Relaxed structures: bilayer Pd5AlI2

The layers stand free in vacuum.

One layer alone (1 Al, 2 I and 5 Pd atoms), relaxed in r2SCAN+rVV10:
8
Lattice="4.038 0 0 0 4.038 0 0 0 32.4" pbc="T T F"
I 2.019 2.019 17.551
Pd 2.019 0 19.434
Pd 0 2.019 19.434
Al 0 0 21.171
Pd 2.019 2.019 21.169
Pd 2.019 0 22.904
Pd 0 2.019 22.904
I 2.019 2.019 24.787
